Relaxed structures: R-3m PtCoO2(0001) on C2/m Sc2Si2O7(110)

11 cells of PtCoO2(0001) on 3 of Sc2Si2O7(110), with [10-10] along [001]; the film is strained by +2.8% and −4.1% in the plane and +0.5% along its normal. The learned potential PET-MAD placed the film on the substrate, for up to three pairs of terminations. DFT then relaxed up to 6 Å on each side of the interface, with the rest of the substrate held and the rest of the film rigid, and the same atoms of each slab alone.

The interface (22 Co, 128 O, 22 Pt, 24 Sc and 24 Si atoms), relaxed in r2SCAN+rVV10:
220
Lattice="4.681 0 0 -2.1496 15.9135 0 0 0 44.8" pbc="T T F"
O 4.284 2.594 6.801
O 3.568 7.899 6.801
O 2.851 13.203 6.801
O 2.627 0.288 7.036
O 1.91 5.593 7.036
O 1.194 10.897 7.036
Sc 1.027 3.838 7.472
Sc 0.31 9.142 7.472
Sc -0.406 14.447 7.472
Si 3.384 1.568 7.682
Si 2.668 6.873 7.682
Si 1.951 12.177 7.682
O 2.278 2.558 8.449
O 1.561 7.863 8.449
O 0.845 13.167 8.449
O 4.35 1.012 8.883
O 3.634 6.317 8.883
O 2.917 11.621 8.883
O 0.387 4.141 9.336
O -0.33 9.445 9.336
O -1.046 14.75 9.336
Si 0.214 0.021 10.027
Si -0.503 5.325 10.027
Si -1.219 10.63 10.027
Sc 1.796 2.886 10.466
Sc 1.079 8.191 10.466
Sc 0.363 13.495 10.466
O 2.916 4.656 10.809
O 2.199 9.961 10.809
O 1.483 15.265 10.809
O 1.131 0.978 10.978
O 0.415 6.282 10.978
O -0.302 11.587 10.978
O 3.193 2.13 11.959
O 0.66 3.803 11.96
O 2.477 7.435 11.959
O -0.057 9.108 11.96
O 1.76 12.739 11.959
O -0.773 14.412 11.96
Sc 2.531 0.199 12.39
Sc 1.815 5.504 12.39
Sc 1.098 10.808 12.39
Si 4.122 3.158 12.823
Si 3.406 8.462 12.823
Si 2.689 13.767 12.823
O 3.193 4.277 13.564
O 2.477 9.582 13.564
O 1.76 14.886 13.564
O 0.191 2.305 13.964
O -0.526 7.609 13.964
O -1.242 12.914 13.964
O 1.869 0.332 14.364
O 1.153 5.636 14.364
O 0.436 10.941 14.364
Si 0.941 1.451 15.105
Si 0.224 6.756 15.105
Si -0.492 12.061 15.105
Sc 2.531 4.41 15.538
Sc 1.815 9.714 15.538
Sc 1.098 15.019 15.538
O 4.403 0.806 15.969
O 1.869 2.479 15.97
O 3.687 6.11 15.969
O 1.153 7.783 15.97
O 2.97 11.415 15.969
O 0.436 13.088 15.97
O 2.093 -0.001 17.048
O 3.91 3.63 17.047
O 1.376 5.303 17.048
O 3.193 8.935 17.047
O 0.66 10.608 17.048
O 2.477 14.239 17.047
Sc 3.248 1.7 17.478
Sc 2.531 7.004 17.478
Sc 1.815 12.308 17.478
Si 0.158 4.657 17.911
Si -0.559 9.962 17.911
Si -1.275 15.267 17.911
O -0.055 0.473 18.652
O -0.771 5.777 18.652
O -1.488 11.082 18.652
O 0.907 3.804 19.052
O 0.191 9.109 19.052
O -0.526 14.414 19.052
O 2.586 1.832 19.452
O 1.869 7.136 19.452
O 1.153 12.441 19.452
Si 1.657 2.951 20.193
Si 0.941 8.256 20.193
Si 0.224 13.56 20.193
Sc 3.965 0.605 20.626
Sc 3.248 5.91 20.626
Sc 2.531 11.214 20.626
O 0.446 2.3 21.049
O -0.288 7.604 21.042
O 2.603 3.976 21.055
O 1.858 9.284 21.059
O -0.994 12.919 21.06
O 1.155 14.58 21.062
O -0.789 10.447 22.04
O 2.843 1.487 22.14
O 2.084 6.818 22.132
O -1.489 15.747 22.114
O -0.011 5.121 22.216
O 1.392 12.075 22.186
Sc 3.252 8.517 22.525
Sc 4.009 3.189 22.558
Sc 2.528 13.817 22.576
Si 1.61 0.84 22.981
Si 0.096 11.47 22.955
Si 0.894 6.189 23.06
O 0.738 2.001 23.714
O -0.099 7.3 23.736
O -0.8 12.6 23.704
O 0.626 10.496 24.125
O 0.172 15.835 24.095
O 1.766 5.47 24.241
O 3.459 3.398 24.539
O 2.433 8.675 24.473
O 1.903 13.96 24.57
Si 2.578 4.533 25.285
Si 1.437 9.709 25.252
Si 0.951 15.073 25.276
Sc 3.651 7.504 25.643
Sc 0.151 2.194 25.733
Sc -1.471 12.71 25.722
O 4.012 0.262 26.071
O 3.611 5.523 26.082
O 0.275 8.953 26.118
O 2.312 10.774 26.103
O -0.243 14.383 26.14
O 1.439 3.83 26.187
Pt 2.279 7.7 27.98
Pt -0.223 11.854 28.043
Pt 2.084 13.218 28.026
Pt 4.102 0.117 28.139
Pt 1.741 1.438 28.052
Pt 4.019 2.836 28.078
Pt -0.7 5.663 28.126
Pt -0.085 8.934 28.138
Pt 2.131 10.484 28.149
Pt 1.671 4.175 28.185
Pt -0.291 14.539 28.165
O -0.489 5.851 30.121
O -0.383 8.81 30.128
O 4.138 0.102 30.157
O 1.824 4.4 30.174
O 1.892 7.326 30.195
O 1.971 10.277 30.152
O -0.357 14.566 30.175
O 1.813 1.551 30.266
O 4.172 2.981 30.288
O -0.37 11.689 30.269
O 1.977 13.119 30.277
Co 1.12 5.898 31.137
Co 3.482 7.333 31.128
Co 1.188 8.775 31.147
Co 1.055 0.109 31.17
Co 3.407 1.552 31.197
Co 1.073 2.987 31.207
Co 3.437 4.434 31.174
Co -1.13 10.246 31.165
Co 1.217 11.69 31.199
Co -1.121 13.119 31.2
Co 1.237 14.562 31.179
O 2.709 5.916 32.13
O 0.403 7.349 32.124
O 2.776 8.778 32.13
O 0.453 10.222 32.148
O 2.638 0.1 32.153
O 0.324 1.54 32.169
O 2.684 3.005 32.168
O 0.347 4.465 32.152
O 2.816 11.674 32.168
O 0.483 13.137 32.168
O -1.857 14.583 32.156
Pt 2.651 0.111 34.155
Pt 0.328 1.557 34.155
Pt 2.686 3.004 34.155
Pt 0.363 4.451 34.155
Pt 2.721 5.897 34.155
Pt 0.398 7.344 34.155
Pt 2.756 8.791 34.155
Pt 0.432 10.237 34.155
Pt 2.79 11.684 34.155
Pt 0.467 13.131 34.155
Pt -1.856 14.577 34.155
O 2.65 0.115 36.126
O 0.327 1.562 36.126
O 2.685 3.008 36.126
O 0.362 4.455 36.126
O 2.72 5.901 36.126
O 0.397 7.348 36.126
O 2.755 8.795 36.126
O 0.431 10.242 36.126
O 2.789 11.688 36.126
O 0.466 13.135 36.126
O -1.857 14.582 36.126
Co 4.245 0.121 37.135
Co 1.922 1.568 37.135
Co -0.401 3.014 37.135
Co 1.956 4.461 37.135
Co -0.367 5.908 37.135
Co 1.991 7.354 37.135
Co -0.332 8.801 37.135
Co 2.026 10.248 37.135
Co -0.297 11.694 37.135
Co 2.061 13.141 37.135
Co -0.263 14.588 37.135
O 1.146 0.124 38.016
O 3.504 1.57 38.016
O 1.181 3.017 38.016
O 3.539 4.464 38.016
O 1.216 5.91 38.016
O 3.573 7.357 38.016
O 1.25 8.804 38.016
O -1.073 10.251 38.016
O 1.285 11.697 38.016
O -1.038 13.144 38.016
O 1.32 14.591 38.016

The strained slab of R-3m PtCoO2(0001) alone (22 Co, 44 O and 22 Pt atoms), relaxed in r2SCAN+rVV10:
88
Lattice="4.681 0 0 -2.1496 15.9135 0 0 0 23.04" pbc="T T F"
Pt 4.195 0.121 6.602
Pt 1.872 1.568 6.602
Pt 4.23 3.014 6.602
Pt 1.907 4.461 6.602
Pt -0.416 5.908 6.602
Pt 1.942 7.354 6.602
Pt -0.381 8.801 6.601
Pt 1.976 10.248 6.602
Pt -0.347 11.695 6.602
Pt 2.011 13.141 6.602
Pt -0.312 14.588 6.602
O 4.159 0.117 8.646
O 1.835 1.564 8.646
O 4.194 3.011 8.646
O 1.87 4.457 8.646
O -0.453 5.904 8.646
O 1.905 7.351 8.646
O -0.419 8.798 8.646
O 1.94 10.244 8.646
O -0.384 11.691 8.646
O 1.975 13.137 8.646
O -0.35 14.584 8.646
Co 1.071 0.123 9.621
Co 3.429 1.569 9.62
Co 1.106 3.016 9.621
Co 3.463 4.463 9.62
Co 1.14 5.909 9.62
Co 3.498 7.356 9.62
Co 1.175 8.803 9.62
Co -1.148 10.249 9.621
Co 1.21 11.696 9.62
Co -1.113 13.143 9.621
Co 1.244 14.589 9.62
O 2.665 0.128 10.601
O 0.34 1.575 10.601
O 2.699 3.021 10.601
O 0.375 4.468 10.601
O 2.733 5.915 10.601
O 0.41 7.361 10.601
O 2.768 8.808 10.601
O 0.445 10.255 10.601
O 2.802 11.701 10.601
O 0.48 13.148 10.601
O -1.844 14.595 10.601
Pt 2.66 0.129 12.606
Pt 0.336 1.575 12.606
Pt 2.694 3.022 12.606
Pt 0.371 4.469 12.606
Pt 2.729 5.915 12.606
Pt 0.406 7.362 12.606
Pt 2.764 8.809 12.606
Pt 0.44 10.255 12.606
Pt 2.798 11.702 12.606
Pt 0.475 13.149 12.606
Pt -1.848 14.596 12.606
O 2.659 0.133 14.577
O 0.335 1.58 14.577
O 2.693 3.026 14.577
O 0.37 4.473 14.577
O 2.728 5.92 14.577
O 0.405 7.366 14.577
O 2.763 8.813 14.577
O 0.439 10.26 14.577
O 2.797 11.706 14.577
O 0.474 13.153 14.577
O -1.849 14.6 14.577
Co 4.253 0.139 15.586
Co 1.93 1.586 15.586
Co -0.393 3.033 15.586
Co 1.964 4.479 15.586
Co -0.359 5.926 15.586
Co 1.999 7.373 15.586
Co -0.324 8.819 15.586
Co 2.034 10.266 15.586
Co -0.289 11.713 15.586
Co 2.069 13.159 15.586
Co -0.254 14.606 15.586
O 1.154 0.142 16.468
O 3.512 1.589 16.468
O 1.189 3.035 16.468
O 3.547 4.482 16.468
O 1.224 5.929 16.468
O 3.582 7.375 16.468
O 1.258 8.822 16.468
O -1.065 10.269 16.468
O 1.293 11.715 16.468
O -1.03 13.162 16.468
O 1.328 14.609 16.468
